Relaxed surfaces of In3AsTe2 (Immm)

Miller indices refer to the conventional cell with roughly a = 4.3 Å, b = 6.0 Å, c = 12.8 Å. A slab's termination, or an adsorbate's site, needn't be the most stable one. Unless it was free, the lattice is the bulk crystal's, which may come from another functional.

A (010) slab (3 As, 9 In and 6 Te atoms), relaxed in RPBE:
18
Lattice="4.3428 0 0 0 13.191 0 0 0 20.48" pbc="T T F"
Te 2.171 2.183 6.929
Te 2.171 11.008 6.929
In 0 4.563 7.202
In 0 8.628 7.202
In 0 0 7.36
As 2.171 6.595 7.444
As 0 0 10.24
In 2.171 1.957 10.24
Te 0 4.241 10.24
In 2.171 6.595 10.24
Te 0 8.95 10.24
In 2.171 11.234 10.24
As 2.171 6.595 13.036
In 0 0 13.12
In 0 4.563 13.278
In 0 8.628 13.278
Te 2.171 2.183 13.551
Te 2.171 11.008 13.551

A (010) slab with H added as an adsorbate (6 As, 1 H, 18 In and 12 Te atoms), relaxed in RPBE with the first 24 atoms held:
37
Lattice="8.6857 0 0 0 13.191 0 0 0 20.48" pbc="T T F"
Te 2.171 2.183 5.679
Te 6.514 2.183 5.679
Te 2.171 11.008 5.679
Te 6.514 11.008 5.679
In 0 4.563 5.952
In 4.343 4.563 5.952
In 0 8.628 5.952
In 4.343 8.628 5.952
In 0 0 6.11
In 4.343 0 6.11
As 2.171 6.595 6.194
As 6.514 6.595 6.194
As 0 0 8.99
As 4.343 0 8.99
In 2.171 1.957 8.99
In 6.514 1.957 8.99
Te 0 4.241 8.99
Te 4.343 4.241 8.99
In 2.171 6.595 8.99
In 6.514 6.595 8.99
Te 0 8.95 8.99
Te 4.343 8.95 8.99
In 2.171 11.234 8.99
In 6.514 11.234 8.99
As 6.514 6.594 11.755
In 0.021 -0.001 11.859
In 4.321 -0.001 11.858
In 4.362 4.529 12.049
In 4.36 8.66 12.049
In 8.667 4.528 12.051
In 8.669 8.661 12.051
Te 2.173 2.173 12.366
Te 6.513 2.172 12.37
As 2.175 6.593 12.396
Te 2.173 11.017 12.369
Te 6.513 11.018 12.368
H 2.178 6.596 13.943

A (010) slab with H added as an adsorbate (6 As, 1 H, 18 In and 12 Te atoms), relaxed in RPBE with the first 24 atoms held:
37
Lattice="8.6857 0 0 0 13.191 0 0 0 20.48" pbc="T T F"
Te 2.171 2.183 5.679
Te 6.514 2.183 5.679
Te 2.171 11.008 5.679
Te 6.514 11.008 5.679
In 0 4.563 5.952
In 4.343 4.563 5.952
In 0 8.628 5.952
In 4.343 8.628 5.952
In 0 0 6.11
In 4.343 0 6.11
As 2.171 6.595 6.194
As 6.514 6.595 6.194
As 0 0 8.99
As 4.343 0 8.99
In 2.171 1.957 8.99
In 6.514 1.957 8.99
Te 0 4.241 8.99
Te 4.343 4.241 8.99
In 2.171 6.595 8.99
In 6.514 6.595 8.99
Te 0 8.95 8.99
Te 4.343 8.95 8.99
In 2.171 11.234 8.99
In 6.514 11.234 8.99
As 2.171 6.461 11.798
As 6.514 6.564 11.8
In 0.094 0.112 11.859
In 4.249 0.112 11.859
In 4.391 4.522 11.993
In 8.637 4.522 11.993
In 0.111 8.533 12.044
In 4.232 8.533 12.044
Te 6.514 2.218 12.416
Te 2.171 11.04 12.362
Te 2.171 2.32 12.472
Te 6.514 11.042 12.542
H 6.514 11.256 14.211

A (010) slab with OH added as an adsorbate (6 As, 1 H, 18 In, 1 O and 12 Te atoms), relaxed in RPBE with the first 24 atoms held:
38
Lattice="8.6857 0 0 0 13.191 0 0 0 20.48" pbc="T T F"
Te 2.171 2.183 5.679
Te 6.514 2.183 5.679
Te 2.171 11.008 5.679
Te 6.514 11.008 5.679
In 0 4.563 5.952
In 4.343 4.563 5.952
In 0 8.628 5.952
In 4.343 8.628 5.952
In 0 0 6.11
In 4.343 0 6.11
As 2.171 6.595 6.194
As 6.514 6.595 6.194
As 0 0 8.99
As 4.343 0 8.99
In 2.171 1.957 8.99
In 6.514 1.957 8.99
Te 0 4.241 8.99
Te 4.343 4.241 8.99
In 2.171 6.595 8.99
In 6.514 6.595 8.99
Te 0 8.95 8.99
Te 4.343 8.95 8.99
In 2.171 11.234 8.99
In 6.514 11.234 8.99
As 2.161 6.692 11.746
As 6.553 6.678 11.746
In 4.334 13.189 11.841
In 8.682 13.182 11.827
In 0.004 8.707 11.966
In 4.368 4.581 12.149
In 4.357 8.749 12.056
Te 2.156 2.041 12.205
Te 6.489 2.012 12.182
In 0.019 4.995 12.266
Te 2.143 11.008 12.36
Te 6.556 10.996 12.376
O 8.542 4.518 14.259
H 0.5 3.831 14.5

A (010) slab with OH added as an adsorbate (6 As, 1 H, 18 In, 1 O and 12 Te atoms), relaxed in RPBE with the first 24 atoms held:
38
Lattice="8.6857 0 0 0 13.191 0 0 0 20.48" pbc="T T F"
Te 2.171 2.183 5.679
Te 6.514 2.183 5.679
Te 2.171 11.008 5.679
Te 6.514 11.008 5.679
In 0 4.563 5.952
In 4.343 4.563 5.952
In 0 8.628 5.952
In 4.343 8.628 5.952
In 0 0 6.11
In 4.343 0 6.11
As 2.171 6.595 6.194
As 6.514 6.595 6.194
As 0 0 8.99
As 4.343 0 8.99
In 2.171 1.957 8.99
In 6.514 1.957 8.99
Te 0 4.241 8.99
Te 4.343 4.241 8.99
In 2.171 6.595 8.99
In 6.514 6.595 8.99
Te 0 8.95 8.99
Te 4.343 8.95 8.99
In 2.171 11.234 8.99
In 6.514 11.234 8.99
As 6.514 6.626 11.754
In 0.035 13.184 11.862
In 4.308 13.184 11.862
In 4.382 8.663 12.005
In 8.646 8.663 12.005
In 4.362 4.536 12.061
In 8.667 4.536 12.061
Te 6.514 2.157 12.339
Te 2.171 2.153 12.365
As 2.171 6.665 12.421
Te 2.171 10.986 12.368
Te 6.514 10.971 12.353
O 2.171 6.55 14.295
H 2.171 7.454 14.655

A (010) slab (6 As, 18 In and 12 Te atoms), relaxed in RPBE with the first 24 atoms held:
36
Lattice="8.6857 0 0 0 13.191 0 0 0 20.48" pbc="T T F"
Te 2.171 2.183 5.679
Te 6.514 2.183 5.679
Te 2.171 11.008 5.679
Te 6.514 11.008 5.679
In 0 4.563 5.952
In 4.343 4.563 5.952
In 0 8.628 5.952
In 4.343 8.628 5.952
In 0 0 6.11
In 4.343 0 6.11
As 2.171 6.595 6.194
As 6.514 6.595 6.194
As 0 0 8.99
As 4.343 0 8.99
In 2.171 1.957 8.99
In 6.514 1.957 8.99
Te 0 4.241 8.99
Te 4.343 4.241 8.99
In 2.171 6.595 8.99
In 6.514 6.595 8.99
Te 0 8.95 8.99
Te 4.343 8.95 8.99
In 2.171 11.234 8.99
In 6.514 11.234 8.99
As 2.204 6.598 11.8
As 6.483 6.598 11.799
In 0.001 0.003 11.87
In 4.343 0.002 11.852
In 4.343 4.543 11.991
In 0.002 4.557 12.025
In 0 8.64 12.024
In 4.345 8.646 11.999
Te 2.195 2.188 12.365
Te 6.49 2.189 12.363
Te 2.195 10.998 12.356
Te 6.49 10.999 12.357
